Relaxed structures from a DFT study of interstitial H in a stack of monoclinic HfO2(001) between TaN(001) electrodes

They can include metastable forms and reference structures, such as a clean host or a free molecule. Learned potentials proposed many of the starting structures, and made any amorphous part.

A periodic cell (HHf60N65O120Ta65), relaxed in r2SCAN:
311
Lattice="11.465 0 0 0.1213 11.555 0 -0.4724 -0.1275 27.6599" pbc="T T T"
N 3.854 3.564 0.006
Ta 7.631 6.775 0.05
Ta 5.31 8.229 0
N 7.373 9 0.021
Ta 2.693 10.203 0.039
Ta 6.745 11.208 0.004
Ta 11.341 0.105 0.08
Ta 8.795 2.342 0.05
Ta 1.752 3.236 0.097
Ta 5.958 3.804 0.105
Ta 10.254 4.697 0.138
Ta 0.953 7.455 0.139
Ta 9.694 9.315 0.113
N 9.248 11.521 0.099
N 8.104 4.435 0.169
N 0.958 5.235 0.154
Ta 3.151 5.766 0.229
N 3.093 7.96 0.24
Ta 6.191 1.676 1.979
Ta 5.808 6.421 2.03
Ta 9.964 7.341 2.041
Ta 0.291 9.759 2.049
Ta 4.612 10.735 2.043
Ta 2.147 0.695 2.142
Ta 10.692 2.683 2.058
N 6.911 11.105 2.145
Ta 9.242 0.062 2.216
N 11.388 0.516 2.167
N 8.401 2.047 2.18
N 1.466 3.034 2.2
Ta 3.607 3.727 2.198
N 5.998 3.992 2.22
N 10.356 4.991 2.225
N 7.968 6.621 2.168
N 5.144 8.541 2.173
Ta 7.382 8.832 2.215
N 2.48 9.987 2.193
N 4.101 1.462 2.3
Ta 8.221 4.212 2.338
Ta 1.153 5.301 2.305
N 3.888 5.838 2.254
N 0.603 7.567 2.311
Ta 2.768 7.693 2.279
N 9.506 9.503 2.309
N 4.659 10.508 4.235
N 1.944 1 4.317
N 6.351 1.811 4.279
N 10.914 2.598 4.316
N 3.931 3.54 4.334
Ta 6.207 3.941 4.346
Ta 10.127 4.546 4.303
N 8.068 5.013 4.282
Ta 7.785 7.02 4.3
N 9.995 7.33 4.313
N 7.47 9.251 4.281
N 0.452 9.76 4.27
Ta 2.56 10.371 4.335
N 8.782 0.049 4.395
Ta 11.125 0.434 4.365
Ta 8.559 2.196 4.385
Ta 1.721 3.291 4.355
N 0.653 5.172 4.35
Ta 3.373 5.798 4.384
N 5.61 6.238 4.356
N 3.014 8.048 4.405
Ta 5.362 8.41 4.363
Ta 9.75 9.602 4.415
Ta 6.697 11.222 4.444
Ta 4.219 1.204 4.5
Ta 0.772 7.337 4.477
Ta 8.176 4.326 6.28
N 10.361 4.673 6.422
Ta 1.046 5.211 6.444
N 8.018 6.672 6.438
Ta 7.278 8.788 6.362
N 0.186 0.685 6.471
Ta 2.302 0.822 6.504
Ta 10.579 2.495 6.534
N 1.469 3.053 6.483
Ta 3.599 3.877 6.485
N 5.99 4.048 6.511
N 3.799 6.014 6.542
Ta 10.139 6.911 6.514
Ta 2.7 7.818 6.516
N 0.569 8.002 6.503
N 5.01 8.47 6.505
N 9.494 9.3 6.529
Ta 0.157 10.064 6.459
N 2.477 10.129 6.466
Ta 4.734 10.632 6.495
N 7.043 10.999 6.536
Ta 9.012 0.022 6.605
Ta 6.262 1.597 6.565
N 4.177 1.885 6.588
N 8.349 2.201 6.562
Ta 5.821 6.348 6.639
Ta 11.178 0.527 8.546
N 8.159 4.412 8.508
Ta 10.201 4.959 8.526
Ta 3.031 5.85 8.539
Ta 0.605 7.233 8.512
Ta 4.32 0.918 8.573
Ta 8.512 1.964 8.621
Ta 1.914 3.205 8.576
N 3.878 3.821 8.625
Ta 6.041 4.207 8.627
Ta 7.733 6.61 8.637
Ta 5.444 8.372 8.582
N 7.416 8.854 8.577
Ta 9.614 9.475 8.608
N 0.151 9.79 8.626
Ta 2.135 10.374 8.562
N 4.744 10.375 8.612
Ta 6.918 11.111 8.634
N 2.074 1.017 8.678
N 9.905 7.152 8.668
N 2.648 8.124 8.744
N 6.306 1.791 8.82
N 10.549 2.737 8.788
N 0.949 5.086 8.773
N 5.464 6.227 8.932
N 9.12 11.495 8.925
H 8.598 2.249 10.495
O 10.053 5.014 10.586
O 5.186 8.256 10.63
O 1.74 10.195 10.64
O 4.214 0.097 10.696
O 0.02 1.295 10.673
O 2.357 3.088 10.675
O 3.17 6.174 10.71
O 0.435 7.381 10.662
O 9.51 8.922 10.659
O 6.9 10.73 10.67
O 6.371 4.185 10.755
Hf 2.271 8.157 10.809
O 7.725 6.695 10.865
Hf 10.639 3.163 11.123
Hf 5.783 6.22 11.113
Hf 9.949 6.951 11.446
Hf 3.371 1.609 11.558
Hf 5.112 10.027 11.617
Hf 7.107 2.597 11.788
Hf 8.441 10.099 11.807
Hf 2.543 4.697 11.937
Hf 0.523 11.327 11.867
O 5.182 2.17 12.216
O 0.532 4.274 12.231
O 9.954 11.291 12.173
O 3.365 9.042 12.297
O 9.197 2.828 12.624
O 2.163 0.47 12.747
O 4.471 4.997 12.729
O 6.744 9.655 12.943
O 7.526 0.684 13.017
O 9.741 5.516 13.124
O 5.669 7.173 13.064
O 2.954 2.949 13.218
O 9.035 8.386 13.165
O 0.828 9.725 13.171
O -0.07 1.219 13.543
O 6.888 3.635 13.5
O 2.189 6.007 13.492
O 4.625 10.89 13.471
Hf 9.398 0.933 13.958
Hf 0.152 5.569 13.953
Hf 2.724 10.105 13.992
Hf 4.864 3.273 14.055
Hf 7.21 7.899 14.117
Hf 4.066 6.519 14.317
Hf 10.9 8.764 14.3
Hf 8.645 4.293 14.357
Hf 1.6 1.905 14.461
Hf 6.38 11.259 14.451
O 9.876 10.609 14.689
O 0.76 3.728 14.845
O 7.714 6.073 14.8
O 3.252 8.355 14.818
O 5.424 1.523 14.898
O 9.484 2.555 15.336
O 0.355 7.165 15.334
O 2.579 0.239 15.38
O 4.961 4.892 15.363
O 7.239 9.511 15.425
O 7.944 0.505 15.671
O 3.411 2.814 15.743
O 10.265 5.091 15.664
O 5.733 7.431 15.697
O 1.213 9.694 15.663
O 9.775 8.473 16.112
O 7.517 3.921 16.2
O 2.974 6.197 16.156
O 5.271 10.86 16.21
O 0.633 1.604 16.282
Hf 11.185 3.419 16.631
Hf 6.609 5.72 16.63
Hf 2.067 8.017 16.577
Hf 8.968 10.347 16.586
Hf 4.277 1.135 16.67
Hf 7.998 2.138 17.043
Hf 10.329 6.728 17.007
Hf 1.264 11.317 17.019
Hf 3.439 4.453 17.066
Hf 5.793 9.064 17.052
O 10.704 11.086 17.332
O 8.334 6.396 17.429
O 3.79 8.71 17.437
O 6.017 1.753 17.521
O 1.454 4.083 17.479
O 0.762 7.01 17.942
O 3.006 0.086 18.006
O 9.897 2.382 18.012
O 5.342 4.709 18.025
O 7.682 9.332 17.967
O 1.514 9.466 18.228
O 8.314 0.248 18.258
O 10.635 4.838 18.28
O 6.086 7.165 18.334
O 3.763 2.564 18.378
O 9.973 7.686 18.846
O 0.761 0.792 18.928
O 7.646 3.171 18.892
O 3.076 5.498 18.863
O 5.419 10.134 18.857
Hf 10.22 0.503 19.221
Hf 3.411 9.773 19.204
Hf 5.646 2.844 19.334
Hf 1.058 5.165 19.271
Hf 7.976 7.423 19.255
Hf 0.254 8.433 19.592
Hf 7.153 10.828 19.614
Hf 2.463 1.591 19.725
Hf 9.401 3.824 19.682
Hf 4.813 6.124 19.712
O 10.588 10.131 19.824
O 8.466 5.62 20.099
O 3.97 7.973 20.076
O 6.213 1.115 20.22
O 1.573 3.423 20.19
O 1.186 6.801 20.531
O 7.994 9.122 20.503
O 3.517 11.445 20.596
O 10.289 2.142 20.662
O 5.712 4.462 20.679
O 1.951 9.366 20.751
O 8.718 0.108 20.861
O 10.987 4.735 20.9
O 6.527 6.993 21.014
O 4.2 2.449 21.075
O 3.641 5.765 21.507
O 10.693 8.115 21.506
O 6.111 10.545 21.484
O 1.509 1.323 21.553
O 8.273 3.439 21.62
Hf 9.716 9.861 21.75
Hf 2.752 7.62 21.78
Hf 0.436 3.068 21.942
Hf 7.396 5.246 21.91
Hf 5.121 0.813 22.039
O 0.041 10.858 22.13
Hf 2.129 10.983 22.126
Hf 6.453 8.739 22.167
Hf 8.724 1.575 22.274
Hf 10.836 6.281 22.443
Hf 4.212 4.122 22.509
O 4.518 8.176 22.75
O 8.897 6.008 22.968
O 8.317 8.907 22.986
O 6.839 1.361 23.088
O 2.258 3.418 23.068
O 1.502 6.697 23.206
O 2.28 9.121 23.249
O 4.001 11.177 23.194
O 5.922 5.04 23.295
O 10.455 2.013 23.355
O 0 4.511 23.38
O 9.177 11.296 23.434
O 4.541 2.218 23.736
O 1.582 0.437 24.047
Hf -0.384 -0.057 24.082
O 6.158 9.454 24.089
O 10.811 7.093 24.313
O 3.588 5.07 24.376
Hf 4.101 9.387 24.41
O -0.309 9.628 24.477
Hf 1.593 5.026 24.573
Hf 2.727 1.88 24.728
Hf 1.059 8.275 24.723
Hf 7.965 10.113 24.655
Hf 6.131 1.842 25.225
Hf 5.317 5.792 25.338
Hf 10.203 2.738 25.533
O 1.233 3.13 25.528
Hf 9.225 6.699 25.462
O 8.227 2.243 25.557
O 7.227 6.419 25.563
O 4.578 7.772 25.556
O 6.766 11.4 25.618
O 5.736 3.791 25.719
O 9.857 4.743 25.675
O 8.917 8.815 25.724
O 2.421 9.538 25.671
O 10.649 0.666 25.816
O 1.471 6.567 25.909
N 0.013 9.414 27.425
N 6.098 1.651 27.463
N 5.024 5.862 27.507
N 4.325 10.428 27.474
N 1.557 0.765 27.626
Ta 3.808 1.19 27.597
N 10.553 2.51 27.586
N 9.491 6.857 27.552

A periodic cell (HHf60N65O120Ta65), relaxed in r2SCAN:
311
Lattice="11.465 0 0 0.1213 11.555 0 -0.4724 -0.1275 27.6599" pbc="T T T"
Ta 7.609 6.789 0.048
Ta 5.274 8.227 0.006
N 7.336 9.024 0.003
Ta 2.527 10.199 0.02
Ta 6.707 11.201 0.003
Ta 11.382 0.124 0.051
Ta 8.79 2.333 0.05
Ta 1.719 3.256 0.104
Ta 5.929 3.793 0.096
Ta 10.217 4.683 0.136
N 0.946 5.23 0.141
Ta 0.978 7.402 0.136
Ta 9.716 9.343 0.098
N 9.284 11.518 0.098
N 8.076 4.422 0.172
Ta 3.155 5.749 0.222
N 3.082 7.944 0.231
Ta 6.164 1.685 1.979
Ta 5.774 6.413 2.027
Ta 9.905 7.33 2.038
Ta 0.297 9.725 2.015
N 11.378 0.497 2.127
Ta 10.67 2.679 2.058
Ta 4.632 10.761 2.139
N 6.9 11.093 2.115
Ta 9.247 0.087 2.246
Ta 2.111 0.688 2.177
N 8.378 2.047 2.184
N 1.434 3.021 2.205
Ta 3.575 3.708 2.201
N 5.963 3.986 2.213
N 10.326 4.975 2.219
N 7.921 6.578 2.17
N 5.148 8.535 2.177
Ta 7.397 8.803 2.179
N 2.496 9.975 2.151
N 4.064 1.463 2.297
Ta 8.182 4.205 2.341
Ta 1.125 5.298 2.304
N 3.854 5.827 2.258
N 0.562 7.541 2.301
Ta 2.744 7.694 2.272
N 9.509 9.514 2.283
N 7.444 9.241 4.243
N 0.418 9.7 4.227
Ta 11.135 0.414 4.336
N 6.302 1.802 4.273
N 10.868 2.591 4.318
N 3.883 3.526 4.342
Ta 6.165 3.922 4.346
Ta 10.088 4.552 4.292
N 8.024 5.001 4.297
N 0.62 5.171 4.349
Ta 7.761 7.01 4.307
N 9.965 7.332 4.299
Ta 2.508 10.369 4.29
N 4.621 10.463 4.301
Ta 6.677 11.217 4.318
N 8.749 0.037 4.392
N 1.875 1.021 4.351
Ta 8.554 2.191 4.402
Ta 1.675 3.289 4.351
Ta 3.337 5.793 4.39
N 5.571 6.226 4.353
N 2.981 8.044 4.399
Ta 5.35 8.391 4.37
Ta 9.735 9.601 4.39
Ta 4.147 1.187 4.51
Ta 0.751 7.339 4.465
Ta 8.124 4.304 6.29
N 10.302 4.754 6.405
Ta 1.015 5.205 6.449
N 7.996 6.684 6.433
Ta 7.252 8.812 6.355
Ta 0.188 10.064 6.434
N 2.464 10.096 6.441
N 6.93 11.001 6.442
Ta 2.146 0.809 6.537
Ta 10.507 2.603 6.545
N 1.397 3.038 6.491
Ta 3.549 3.866 6.488
N 5.924 4.028 6.517
N 3.766 6.02 6.549
Ta 10.123 6.921 6.483
Ta 2.661 7.821 6.503
N 0.537 8.009 6.509
N 5.004 8.491 6.485
N 9.493 9.343 6.5
Ta 4.619 10.667 6.478
Ta 8.982 0.042 6.583
N 11.309 0.683 6.578
Ta 6.173 1.566 6.567
N 4.059 1.839 6.593
N 8.29 2.185 6.582
Ta 5.793 6.337 6.634
N 8.115 4.407 8.505
Ta 10.157 4.941 8.541
Ta 2.999 5.853 8.543
Ta 0.565 7.222 8.507
Ta 2.023 10.376 8.544
N 4.821 10.41 8.532
Ta 4.251 0.898 8.565
Ta 8.464 1.956 8.643
Ta 1.872 3.183 8.596
N 3.829 3.828 8.627
Ta 5.987 4.204 8.633
Ta 7.708 6.61 8.627
N 9.879 7.171 8.595
Ta 5.419 8.371 8.556
N 7.385 8.863 8.585
Ta 9.503 9.533 8.619
N 0.064 9.884 8.612
Ta 7.051 11.119 8.604
Ta 10.909 0.535 8.689
N 1.969 1.004 8.691
N 2.606 8.161 8.748
N 6.241 1.756 8.785
N 10.512 2.749 8.791
N 0.918 5.082 8.763
N 5.439 6.221 8.93
N 8.93 -0.001 9.664
H 8.569 2.531 10.461
O 10.042 5.047 10.586
O 0.382 7.412 10.625
O 5.167 8.258 10.605
O 1.637 10.194 10.638
O 6.669 10.901 10.597
O 4.044 -0.003 10.674
O -0.09 1.297 10.713
O 2.332 3.08 10.69
O 6.331 4.179 10.734
O 3.121 6.191 10.7
O 9.428 8.916 10.681
O 7.703 6.667 10.845
Hf 2.218 8.189 10.824
Hf 5.773 6.233 11.124
Hf 10.642 3.217 11.17
Hf 8.481 10.484 11.434
Hf 3.422 1.614 11.531
Hf 9.954 7.004 11.512
Hf 5.129 10.004 11.628
Hf 7.144 2.633 11.819
Hf 2.571 4.705 11.945
Hf 0.574 11.371 11.936
O 5.226 2.137 12.207
O 0.561 4.3 12.239
O 3.335 9.056 12.288
O 10.069 11.207 12.364
O 9.231 2.851 12.65
O 4.521 5.026 12.706
O 2.226 0.502 12.774
O 6.918 9.73 12.826
O 7.61 0.741 12.96
O 5.686 7.243 13.036
O 9.794 5.503 13.141
O 3.005 2.974 13.212
O 0.873 9.76 13.214
O 9.164 8.211 13.287
O 6.913 3.675 13.5
O 2.243 5.995 13.513
O 4.693 10.823 13.495
O -0.015 1.291 13.57
Hf 9.466 0.925 13.992
Hf 0.204 5.583 13.969
Hf 7.292 7.954 14.043
Hf 2.76 10.106 14.017
Hf 4.899 3.276 14.055
Hf 4.123 6.538 14.318
Hf 10.913 8.775 14.304
Hf 8.682 4.322 14.375
Hf 6.464 11.253 14.399
Hf 1.668 1.93 14.48
O 7.724 6.091 14.784
O 3.283 8.352 14.822
O 9.991 10.646 14.798
O 5.468 1.517 14.866
O 0.815 3.749 14.865
O 0.381 7.184 15.335
O 2.634 0.253 15.391
O 9.528 2.573 15.363
O 4.993 4.897 15.355
O 7.298 9.52 15.386
O 7.982 0.519 15.653
O 3.464 2.816 15.741
O 10.302 5.104 15.678
O 5.762 7.449 15.682
O 1.282 9.712 15.693
O 7.548 3.936 16.205
O 3.016 6.206 16.166
O 9.84 8.503 16.167
O 5.342 10.866 16.187
O 0.682 1.615 16.296
Hf -0.246 3.425 16.637
Hf 6.64 5.746 16.61
Hf 2.105 8.021 16.585
Hf 9.017 10.365 16.608
Hf 4.329 1.122 16.653
Hf 8.039 2.152 17.039
Hf 10.362 6.74 17.014
Hf 5.829 9.07 17.027
Hf 1.305 11.329 17.032
Hf 3.475 4.46 17.066
O 8.365 6.407 17.428
O 3.827 8.725 17.436
O 10.749 11.103 17.373
O 6.057 1.764 17.512
O 1.492 4.087 17.49
O 0.793 7.016 17.947
O 3.048 0.092 18.008
O 9.933 2.386 18.028
O 5.374 4.719 18.021
O 7.706 9.333 17.962
O 1.55 9.469 18.246
O 8.345 0.256 18.26
O 10.669 4.839 18.29
O 6.112 7.171 18.329
O 3.8 2.568 18.379
O 5.449 10.146 18.846
O 7.679 3.178 18.892
O 3.107 5.504 18.865
O 10.003 7.675 18.869
O 0.8 0.795 18.951
Hf 10.256 0.507 19.234
Hf 8.002 7.425 19.25
Hf 3.447 9.778 19.205
Hf 5.679 2.851 19.323
Hf 1.09 5.17 19.271
Hf 0.281 8.438 19.595
Hf 7.178 10.833 19.606
Hf 2.502 1.601 19.727
Hf 9.431 3.83 19.683
Hf 4.843 6.13 19.703
O 10.604 10.126 19.834
O 8.488 5.623 20.107
O 3.998 7.978 20.081
O 6.237 1.121 20.22
O 1.599 3.429 20.2
O 1.214 6.809 20.529
O 8.015 9.126 20.502
O 3.545 11.451 20.602
O 10.315 2.152 20.675
O 5.733 4.465 20.679
O 1.979 9.37 20.76
O 8.74 0.112 20.865
O 11.011 4.744 20.908
O 6.547 6.994 21.012
O 4.221 2.454 21.077
O 3.658 5.765 21.506
O 10.717 8.114 21.523
O 6.125 10.545 21.476
O 1.539 1.327 21.562
O 8.287 3.439 21.629
Hf 2.767 7.617 21.777
Hf 9.729 9.855 21.75
Hf 0.449 3.065 21.936
Hf 7.412 5.247 21.91
Hf 5.134 0.809 22.031
O 0.055 10.869 22.122
Hf 2.146 10.985 22.123
Hf 6.463 8.739 22.159
Hf 8.73 1.573 22.277
Hf 10.843 6.278 22.45
Hf 4.23 4.125 22.5
O 4.531 8.171 22.751
O 8.904 6.012 22.984
O 8.32 8.905 22.988
O 6.848 1.347 23.099
O 2.271 3.414 23.075
O 1.504 6.692 23.202
O 4.013 11.174 23.194
O 5.934 5.04 23.296
O 2.291 9.114 23.26
O 10.459 2.007 23.361
O 0.002 4.499 23.385
O 9.186 11.29 23.438
O 4.552 2.214 23.735
Hf -0.373 -0.064 24.07
O 1.594 0.428 24.052
O 6.158 9.459 24.082
O 10.825 7.077 24.334
O 3.598 5.07 24.366
Hf 4.106 9.382 24.403
O -0.297 9.618 24.457
Hf 1.601 5.013 24.561
Hf 2.734 1.882 24.712
Hf 1.065 8.262 24.725
Hf 7.963 10.116 24.65
Hf 6.121 1.832 25.231
Hf 5.313 5.791 25.33
Hf 10.191 2.736 25.522
O 1.238 3.122 25.532
Hf 9.217 6.696 25.459
O 8.221 2.227 25.557
O 7.218 6.424 25.566
O 4.567 7.77 25.552
O 6.751 11.382 25.64
O 5.731 3.786 25.718
O 9.836 4.735 25.676
O 8.916 8.818 25.716
O 2.418 9.546 25.69
O 10.667 0.671 25.804
O 1.501 6.544 25.902
N -0.04 9.371 27.373
N 6.094 1.645 27.471
N 5.01 5.851 27.504
N 1.563 0.741 27.649
Ta 3.803 1.211 27.599
N 10.546 2.5 27.58
N 9.46 6.85 27.554
N 4.259 10.441 27.605
N 3.347 3.436 27.655

A periodic cell (HHf60N65O120Ta65), relaxed in r2SCAN:
311
Lattice="11.465 0 0 0.1213 11.555 0 -0.4724 -0.1275 27.6599" pbc="T T T"
Ta 8.799 2.336 0.045
N 3.834 3.556 0.001
Ta 5.291 8.23 0.004
N 7.348 9.03 0.005
Ta 2.56 10.198 0.019
Ta 6.724 11.198 0.007
Ta 11.391 0.121 0.057
Ta 1.732 3.264 0.11
Ta 5.945 3.793 0.1
Ta 10.232 4.683 0.136
N 0.959 5.232 0.145
Ta 7.616 6.788 0.056
Ta 0.995 7.409 0.135
Ta 9.73 9.346 0.099
N 9.299 11.514 0.086
N 8.089 4.422 0.168
Ta 3.175 5.746 0.228
N 3.099 7.941 0.223
Ta 6.182 1.684 1.974
Ta 5.792 6.411 2.034
Ta 9.921 7.332 2.041
Ta 0.31 9.726 2.017
N 11.401 0.501 2.121
Ta 10.685 2.679 2.053
N 2.509 9.979 2.146
Ta 4.651 10.758 2.123
N 6.925 11.097 2.132
Ta 9.257 0.068 2.238
Ta 2.137 0.69 2.192
N 8.403 2.043 2.171
N 1.451 3.022 2.209
Ta 3.595 3.711 2.204
N 5.973 3.992 2.219
N 10.347 4.974 2.219
N 7.941 6.568 2.185
N 5.16 8.535 2.178
Ta 7.416 8.797 2.177
N 4.09 1.463 2.305
Ta 8.195 4.216 2.341
Ta 1.146 5.306 2.305
N 3.868 5.835 2.264
N 0.577 7.544 2.295
Ta 2.765 7.704 2.265
N 9.517 9.506 2.289
N 7.471 9.236 4.244
N 0.456 9.706 4.226
Ta 11.131 0.408 4.304
N 6.314 1.8 4.263
N 10.818 2.575 4.34
N 3.898 3.533 4.348
Ta 6.18 3.926 4.349
Ta 10.101 4.542 4.283
N 8.037 4.991 4.321
N 0.629 5.164 4.345
Ta 7.78 7.004 4.325
N 9.992 7.323 4.303
Ta 2.551 10.379 4.284
N 4.669 10.479 4.296
N 8.804 0.064 4.428
N 1.896 1.035 4.363
Ta 8.541 2.215 4.366
Ta 1.706 3.298 4.35
Ta 3.363 5.803 4.395
N 5.599 6.231 4.361
Ta 0.785 7.34 4.45
N 3.011 8.058 4.399
Ta 5.372 8.399 4.373
Ta 9.756 9.605 4.398
Ta 6.733 11.215 4.361
Ta 4.173 1.185 4.509
Ta 8.173 4.27 6.312
N 10.317 4.834 6.382
Ta 1.041 5.233 6.441
N 8.031 6.665 6.448
Ta 7.278 8.8 6.354
Ta 0.207 10.062 6.422
N 2.485 10.132 6.448
N 11.29 0.707 6.532
Ta 2.193 0.84 6.537
Ta 6.194 1.564 6.539
N 8.351 2.093 6.486
N 1.404 3.064 6.488
Ta 3.573 3.877 6.497
N 5.957 4.03 6.515
Ta 10.173 6.965 6.479
Ta 2.708 7.836 6.512
N 0.598 8.023 6.484
N 5.026 8.5 6.497
N 9.517 9.325 6.5
Ta 4.655 10.674 6.491
N 6.988 11.004 6.478
N 4.088 1.863 6.593
Ta 10.546 2.679 6.619
N 3.796 6.024 6.55
Ta 5.82 6.339 6.644
Ta 9.046 0.029 6.682
N 8.159 4.402 8.528
Ta 10.247 4.933 8.53
Ta 3.025 5.873 8.541
Ta 0.6 7.265 8.502
Ta 11.205 0.529 8.636
Ta 4.297 0.911 8.564
Ta 8.516 2.113 8.606
Ta 1.883 3.228 8.595
N 3.854 3.835 8.631
Ta 6.017 4.195 8.63
Ta 7.732 6.595 8.621
N 9.905 7.149 8.6
Ta 5.467 8.384 8.567
N 7.44 8.855 8.582
Ta 9.546 9.492 8.591
N 0.108 9.791 8.599
Ta 2.07 10.412 8.558
N 4.846 10.413 8.576
Ta 7.069 11.128 8.616
N 2.057 1.061 8.709
N 2.659 8.157 8.739
N 6.282 1.763 8.762
N 0.955 5.127 8.779
N 10.625 2.783 8.86
N 5.46 6.229 8.931
N 9.122 0.077 8.995
H 8.59 2.35 10.479
O 10.064 5.043 10.582
O 5.219 8.273 10.623
O 9.505 8.916 10.646
O 1.712 10.201 10.648
O 4.192 0.092 10.677
O 0.045 1.306 10.708
O 2.364 3.106 10.682
O 3.165 6.195 10.712
O 0.422 7.401 10.653
O 6.914 10.77 10.662
O 6.354 4.179 10.755
Hf 2.261 8.18 10.799
O 7.732 6.688 10.86
Hf 10.641 3.185 11.121
Hf 5.793 6.229 11.103
Hf 9.958 6.965 11.463
Hf 3.365 1.613 11.554
Hf 5.128 10.04 11.601
Hf 7.111 2.601 11.802
Hf 8.447 10.105 11.787
Hf 2.552 4.713 11.941
Hf 0.522 11.326 11.896
O 5.181 2.162 12.212
O 0.542 4.294 12.232
O 9.954 11.294 12.183
O 3.375 9.058 12.279
O 9.199 2.823 12.634
O 4.475 5 12.734
O 2.172 0.472 12.755
O 6.759 9.66 12.93
O 7.525 0.698 13.021
O 9.746 5.512 13.127
O 5.675 7.177 13.06
O 2.956 2.95 13.218
O 9.046 8.382 13.16
O 0.841 9.715 13.178
O 6.887 3.644 13.502
O 2.197 6.009 13.505
O 4.638 10.89 13.464
O -0.064 1.204 13.569
Hf 9.399 0.933 13.965
Hf 0.161 5.566 13.956
Hf 2.74 10.104 13.988
Hf 4.863 3.271 14.054
Hf 7.218 7.9 14.11
Hf 4.077 6.518 14.319
Hf 10.906 8.761 14.305
Hf 8.651 4.293 14.36
Hf 6.388 11.26 14.447
Hf 1.61 1.902 14.468
O 9.88 10.605 14.692
O 0.76 3.722 14.845
O 7.72 6.075 14.8
O 3.261 8.355 14.814
O 5.429 1.523 14.899
O 9.489 2.554 15.344
O 0.361 7.164 15.338
O 2.589 0.234 15.383
O 4.965 4.887 15.366
O 7.243 9.51 15.419
O 7.95 0.503 15.672
O 3.413 2.811 15.743
O 10.27 5.089 15.667
O 5.738 7.429 15.695
O 1.219 9.692 15.666
O 9.779 8.469 16.114
O 7.521 3.92 16.201
O 2.984 6.198 16.16
O 5.277 10.858 16.207
O 0.646 1.604 16.293
Hf 11.189 3.415 16.633
Hf 6.613 5.718 16.629
Hf 2.072 8.014 16.576
Hf 8.973 10.344 16.586
Hf 4.281 1.131 16.669
Hf 8.003 2.136 17.045
Hf 10.334 6.724 17.008
Hf 5.797 9.062 17.048
Hf 1.269 11.312 17.021
Hf 3.444 4.451 17.066
O 10.709 11.083 17.333
O 8.338 6.391 17.43
O 3.795 8.709 17.435
O 6.022 1.749 17.523
O 1.459 4.085 17.476
O 0.766 7.008 17.942
O 3.011 0.083 18.007
O 9.902 2.377 18.016
O 5.348 4.706 18.027
O 7.686 9.328 17.965
O 1.52 9.461 18.23
O 8.319 0.244 18.26
O 10.64 4.833 18.282
O 6.089 7.161 18.333
O 3.768 2.56 18.378
O 9.977 7.679 18.848
O 0.765 0.782 18.933
O 7.65 3.168 18.893
O 3.081 5.492 18.865
O 5.424 10.131 18.855
Hf 10.225 0.496 19.223
Hf 3.416 9.768 19.203
Hf 5.65 2.839 19.334
Hf 1.063 5.161 19.27
Hf 7.98 7.417 19.253
Hf 0.257 8.428 19.591
Hf 7.157 10.824 19.613
Hf 2.468 1.585 19.723
Hf 9.406 3.819 19.682
Hf 4.817 6.12 19.711
O 10.586 10.122 19.823
O 8.47 5.616 20.1
O 3.973 7.968 20.075
O 6.219 1.111 20.222
O 1.573 3.416 20.186
O 1.192 6.798 20.526
O 7.997 9.116 20.503
O 3.521 11.439 20.595
O 10.292 2.137 20.662
O 5.714 4.457 20.681
O 1.955 9.36 20.753
O 8.721 0.1 20.863
O 10.991 4.732 20.902
O 6.529 6.987 21.011
O 4.203 2.443 21.074
O 3.642 5.759 21.506
O 10.696 8.106 21.508
O 6.11 10.538 21.48
O 1.514 1.317 21.552
O 8.274 3.433 21.623
Hf 9.717 9.85 21.75
Hf 2.751 7.612 21.778
Hf 0.436 3.06 21.938
Hf 7.398 5.241 21.91
Hf 5.123 0.805 22.038
O 0.042 10.858 22.118
Hf 2.132 10.977 22.123
Hf 6.453 8.732 22.163
Hf 8.719 1.567 22.275
Hf 10.832 6.273 22.449
Hf 4.218 4.118 22.506
O 4.518 8.168 22.746
O 8.895 6.004 22.971
O 8.313 8.9 22.986
O 6.839 1.345 23.093
O 2.259 3.411 23.064
O 1.494 6.688 23.2
O 4.001 11.169 23.19
O 5.925 5.038 23.296
O 2.279 9.111 23.255
O 10.452 2.005 23.351
O -0.006 4.497 23.382
O 9.176 11.288 23.438
O 4.544 2.212 23.735
O 1.585 0.428 24.043
Hf -0.383 -0.065 24.068
O 6.152 9.453 24.083
O 10.813 7.079 24.324
O 3.594 5.063 24.368
Hf 4.099 9.378 24.404
O -0.307 9.618 24.455
Hf 1.597 5.01 24.561
Hf 2.734 1.871 24.721
Hf 1.055 8.261 24.726
Hf 7.959 10.107 24.654
Hf 6.123 1.829 25.237
Hf 5.316 5.788 25.337
Hf 10.2 2.736 25.525
O 1.244 3.123 25.534
Hf 9.22 6.695 25.472
O 8.229 2.227 25.553
O 7.222 6.421 25.566
O 4.571 7.769 25.552
O 6.757 11.381 25.635
O 5.733 3.785 25.717
O 9.852 4.737 25.676
O 8.922 8.815 25.719
O 2.417 9.542 25.683
O 10.686 0.674 25.805
O 1.498 6.544 25.895
N -0.021 9.376 27.372
N 6.107 1.644 27.467
N 5.017 5.85 27.511
Ta 3.815 1.199 27.595
N 10.563 2.498 27.579
N 9.47 6.849 27.562
N 4.274 10.427 27.586
N 1.584 0.721 27.655
